Relaxed surfaces of La3BiO6 (R-3)

Miller indices refer to the conventional cell with roughly a = 10.3 Å, c = 12.0 Å. A slab's termination, or an adsorbate's site, needn't be the most stable one. Unless it was free, the lattice is the bulk crystal's, which may come from another functional.

A (21-31) slab with NH3 added as an adsorbate (12 Bi, 3 H, 36 La, 1 N and 72 O atoms), relaxed in r2SCAN with the first 39 atoms held:
124
Lattice="14.2704 0 0 -0.6957 15.7307 0 0 0 25.3336" pbc="T T F"
Bi 13.352 15.434 6.332
O 6.915 13.118 7.027
O -0.294 13.64 7.138
O 3.915 15.143 7.244
O 11.536 15.274 7.282
O 3.406 11.327 7.57
O 5.533 5.042 7.731
O 12.663 4.998 7.727
O 10.657 11.259 7.653
O 0.653 0.946 7.771
O 2.51 6.898 7.802
O 9.666 6.854 7.794
O 6.001 8.642 7.878
O 13.156 8.607 7.854
La 0.106 6.575 7.978
La 7.228 6.592 7.993
La 4.928 13.246 8.018
Bi 3.416 4.811 8.143
La 3.601 9.008 8.076
La 10.761 8.951 8.109
La 8.386 12.006 8.107
Bi 10.502 4.806 8.15
La 1.335 12.078 8.159
La 3.087 0.37 8.301
La 10.176 0.404 8.375
La 11.904 13.041 8.428
La 6.539 2.875 8.567
La 13.644 2.938 8.551
O 7.993 1.046 8.66
O 11.271 2.452 8.746
O 4.113 2.503 8.753
O 0.949 4.568 9.12
O 8.109 4.588 9.102
O 9.615 13.778 9.104
O 8.73 9.743 9.312
O 1.626 9.864 9.303
O 2.216 13.769 9.292
O 6.396 11.681 9.514
O 13.547 11.706 9.513
Bi 6.604 9.443 9.841
Bi 13.798 9.458 9.823
O 3.709 5.09 10.243
O 10.858 5.074 10.244
O -0.095 7.101 10.252
O 7.037 7.077 10.26
O 4.198 8.713 10.311
O 11.346 8.729 10.35
O 5.272 14.226 10.394
O 12.302 14.12 10.639
O 13.435 2.124 10.669
O 6.206 2.243 10.745
O 2.728 0.59 10.772
O 10.028 0.562 10.759
La 7.482 0.171 10.85
La 0.342 0.029 11.045
La 3.865 2.639 11.16
La 11.07 2.629 11.173
La 8.567 5.547 11.255
La 1.451 5.595 11.257
Bi 2.814 14.121 11.444
Bi 10.01 14.059 11.41
La 4.992 6.791 11.544
La 12.13 6.803 11.547
La 9.648 9.759 11.628
La 2.597 9.797 11.67
La 6.072 12.405 11.675
O 10.661 11.856 12.002
La 13.27 12.232 11.952
O 0.284 10.233 12.083
O 3.695 11.866 12.1
O 7.778 13.985 12.142
O 7.293 10.342 12.157
O 0.729 13.868 12.213
O 9.372 3.636 12.465
O 2.256 3.718 12.506
O 13.653 5.186 12.528
O 2.734 7.305 12.548
O 6.511 5.22 12.553
O 9.838 7.285 12.551
Bi 6.92 2.909 13.025
Bi 14.119 2.926 13.005
O -0.017 0.535 13.235
O 7.104 0.606 13.308
O 4.814 2.526 13.525
O 12.007 2.622 13.512
O 5.531 7.829 13.639
O 12.625 7.767 13.672
O 10.386 14.305 13.767
O 3.37 14.383 13.766
O 9.453 9.908 14.046
O 2.366 9.87 14.076
O 12.694 11.382 14.086
La -0.095 9.527 14.287
La 7.057 9.488 14.251
La 10.514 11.974 14.412
La 8.09 15.047 14.393
La 3.327 12.047 14.529
Bi 3.02 7.6 14.649
Bi 10.192 7.579 14.643
La 5.105 0.335 14.735
La 12.324 0.35 14.712
La 2.852 3.422 14.749
La 9.954 3.426 14.707
La 6.346 5.824 14.821
La 13.473 5.792 14.808
La 0.846 14.917 14.794
O 0.448 3.769 14.956
O 7.575 3.805 14.984
O 3.965 5.496 15.021
O 11.044 5.521 15.015
O 0.923 7.322 15.043
O 10.03 1.107 15.138
O 8.047 7.417 15.085
O 5.729 11.409 15.142
O 3.016 1.103 15.299
O 8.444 12.791 15.526
O 1.614 12.855 15.516
O 6.029 14.461 15.721
O 13.15 15.058 15.83
H 0.628 11.633 16.343
Bi 6.654 12.666 16.53
N 0.09 10.813 16.711
H 13.487 11.201 17.049
H 0.585 10.475 17.528

A (21-31) slab (12 Bi, 36 La and 72 O atoms), relaxed in r2SCAN with the first 39 atoms held:
120
Lattice="14.2704 0 0 -0.6957 15.7307 0 0 0 25.3336" pbc="T T F"
Bi 13.352 15.434 6.332
O 6.915 13.118 7.027
O -0.294 13.64 7.138
O 3.915 15.143 7.244
O 11.536 15.274 7.282
O 3.406 11.327 7.57
O 5.533 5.042 7.731
O 12.663 4.998 7.727
O 10.657 11.259 7.653
O 0.653 0.946 7.771
O 2.51 6.898 7.802
O 9.666 6.854 7.794
O 6.001 8.642 7.878
O 13.156 8.607 7.854
La 0.106 6.575 7.978
La 7.228 6.592 7.993
La 4.928 13.246 8.018
Bi 3.416 4.811 8.143
La 3.601 9.008 8.076
La 10.761 8.951 8.109
La 8.386 12.006 8.107
Bi 10.502 4.806 8.15
La 1.335 12.078 8.159
La 3.087 0.37 8.301
La 10.176 0.404 8.375
La 11.904 13.041 8.428
La 6.539 2.875 8.567
La 13.644 2.938 8.551
O 7.993 1.046 8.66
O 11.271 2.452 8.746
O 4.113 2.503 8.753
O 0.949 4.568 9.12
O 8.109 4.588 9.102
O 9.615 13.778 9.104
O 8.73 9.743 9.312
O 1.626 9.864 9.303
O 2.216 13.769 9.292
O 6.396 11.681 9.514
O 13.547 11.706 9.513
Bi 6.607 9.443 9.841
Bi 13.794 9.454 9.818
O 3.71 5.087 10.243
O 10.859 5.077 10.244
O -0.095 7.102 10.249
O 7.035 7.076 10.261
O 4.197 8.702 10.31
O 11.351 8.736 10.348
O 5.27 14.226 10.392
O 12.301 14.118 10.638
O 13.437 2.142 10.675
O 6.208 2.246 10.746
La 7.479 0.169 10.849
O 2.733 0.584 10.774
O 10.031 0.56 10.763
La 0.336 0.035 11.042
La 3.866 2.637 11.162
La 11.07 2.633 11.174
La 1.452 5.589 11.254
La 8.569 5.551 11.255
Bi 2.805 14.123 11.442
Bi 10.001 14.062 11.415
La 4.992 6.784 11.547
La 12.133 6.808 11.548
La 9.652 9.768 11.632
La 2.605 9.79 11.657
La 6.062 12.405 11.677
La 13.261 12.24 11.946
O 10.673 11.856 12.017
O 0.278 10.222 12.09
O 3.692 11.851 12.094
O 7.775 13.984 12.14
O 7.295 10.346 12.156
O 0.717 13.868 12.186
O 9.373 3.644 12.465
O 2.252 3.711 12.502
O 13.657 5.187 12.528
O 6.513 5.217 12.554
O 2.726 7.29 12.553
O 9.846 7.298 12.55
Bi 6.921 2.904 13.027
Bi 14.117 2.934 13.014
O 14.242 0.523 13.226
O 7.096 0.601 13.301
O 4.815 2.527 13.522
O 12.003 2.631 13.512
O 5.529 7.828 13.641
O 12.674 7.797 13.646
O 10.379 14.303 13.767
O 3.359 14.375 13.773
O 2.364 9.837 14.059
O 9.449 9.917 14.052
O 12.701 11.361 14.1
La 7.053 9.494 14.249
La -0.078 9.559 14.25
La 10.518 11.978 14.43
La 8.082 15.049 14.395
La 3.294 12.035 14.532
Bi 10.185 7.589 14.645
La 5.094 0.328 14.733
La 12.316 0.357 14.708
La 9.956 3.437 14.706
Bi 3.016 7.601 14.651
La 2.852 3.413 14.752
La 6.341 5.819 14.823
La 13.486 5.819 14.807
La 0.824 14.885 14.79
O 0.452 3.798 14.958
O 7.577 3.81 14.985
O 3.969 5.484 15.022
O 11.057 5.541 15.001
O 10.017 1.12 15.126
O 0.914 7.373 15.089
O 8.058 7.413 15.08
O 5.735 11.4 15.144
O 3.01 1.096 15.293
O 1.526 12.781 15.39
O 8.443 12.796 15.525
O 6.024 14.46 15.719
O 13.136 15.086 15.833
Bi 6.652 12.664 16.529
